Relaxed crystal structures

Ni4Be3Si (R-3m), relaxed in r2SCAN:
{"group": "R-3m", "cell": {"a": 3.744, "c": 18.34}, "sites": [["Ni", "6c", 0, 0, 0.1228], ["Ni", "6c", 0, 0, 0.3738], ["Be", "3a", 0, 0, 0], ["Be", "6c", 0, 0, 0.2516], ["Si", "3b", 0, 0, 0.5]]}

Ni4Zn3Ge (I4/mmm), relaxed in r2SCAN:
{"group": "I4/mmm", "cell": {"a": 3.825, "c": 12.804}, "sites": [["Ni", "8g", 0, 0.5, 0.1219], ["Zn", "2a", 0, 0, 0], ["Zn", "4e", 0, 0, 0.2478], ["Ge", "2b", 0, 0, 0.5]]}

Ni4Ga3Ge (R3), relaxed in r2SCAN:
{"group": "R3", "cell": {"a": 6.558, "c": 7.91}, "sites": [["Ni", "3a", 0, 0, 0], ["Ni", "9b", 0.0258, 0.2621, 0.4843], ["Ga", "9b", 0.1096, 0.7094, 0.9143], ["Ge", "3a", 0, 0, 0.7045]]}

Li3Ni4Cu (Pmna), relaxed in r2SCAN:
{"group": "Pmna", "cell": {"a": 4.933, "b": 4.982, "c": 7.068}, "sites": [["Li", "2a", 0, 0, 0], ["Li", "4g", 0.25, 0.2496, 0.25], ["Ni", "2b", 0.5, 0, 0], ["Ni", "2c", 0.5, 0.5, 0], ["Ni", "4g", 0.25, 0.7427, 0.25], ["Cu", "2d", 0, 0.5, 0]]}

Ni4AlSi3 (R3), relaxed in r2SCAN:
{"group": "R3", "cell": {"a": 6.287, "c": 7.885}, "sites": [["Ni", "3a", 0, 0, 0], ["Ni", "9b", 0.0249, 0.2612, 0.4574], ["Al", "3a", 0, 0, 0.6924], ["Si", "9b", 0.0982, 0.7041, 0.8954]]}

Ni4GaGe3 (Pmc21), relaxed in r2SCAN:
{"group": "Pmc2_1", "cell": {"a": 3.784, "b": 11.4, "c": 4.907}, "sites": [["Ni", "2a", 0, 0.0037, 0], ["Ni", "2a", 0, 0.2026, 0.2382], ["Ni", "2b", 0.5, 0.301, 0.5122], ["Ni", "2b", 0.5, 0.495, 0.7606], ["Ga", "2a", 0, 0.1865, 0.7363], ["Ge", "2a", 0, 0.4281, 0.494], ["Ge", "2b", 0.5, 0.0712, 0.2664], ["Ge", "2b", 0.5, 0.311, 0.0187]]}

Ni4SnAs3 (Imm2), relaxed in r2SCAN:
{"group": "Imm2", "cell": {"a": 3.649, "b": 10.171, "c": 6.341}, "sites": [["Ni", "4d", 0, 0.124, 0], ["Ni", "4d", 0, 0.3661, 0.0488], ["Sn", "2a", 0, 0, 0.3594], ["As", "2b", 0, 0.5, 0.3512], ["As", "4d", 0, 0.2654, 0.6913]]}

Ni4SnGe3 (Imm2), relaxed in r2SCAN:
{"group": "Imm2", "cell": {"a": 3.712, "b": 9.95, "c": 6.276}, "sites": [["Ni", "4d", 0, 0.126, 0], ["Ni", "4d", 0, 0.369, 0.0488], ["Sn", "2a", 0, 0, 0.3588], ["Ge", "2b", 0, 0.5, 0.3654], ["Ge", "4d", 0, 0.2649, 0.6865]]}

Sc3TiNi4 (P4/mmm), relaxed in r2SCAN:
{"group": "P4/mmm", "cell": {"a": 3.103, "c": 12.503}, "sites": [["Sc", "1a", 0, 0, 0], ["Sc", "2g", 0, 0, 0.2542], ["Ti", "1b", 0, 0, 0.5], ["Ni", "2h", 0.5, 0.5, 0.129], ["Ni", "2h", 0.5, 0.5, 0.3944]]}

YSc3Ni4 (R-3m), relaxed in r2SCAN:
{"group": "R-3m", "cell": {"a": 4.479, "c": 22.879}, "sites": [["Y", "3a", 0, 0, 0], ["Sc", "3b", 0, 0, 0.5], ["Sc", "6c", 0, 0, 0.246], ["Ni", "6c", 0, 0, 0.1274], ["Ni", "6c", 0, 0, 0.3872]]}
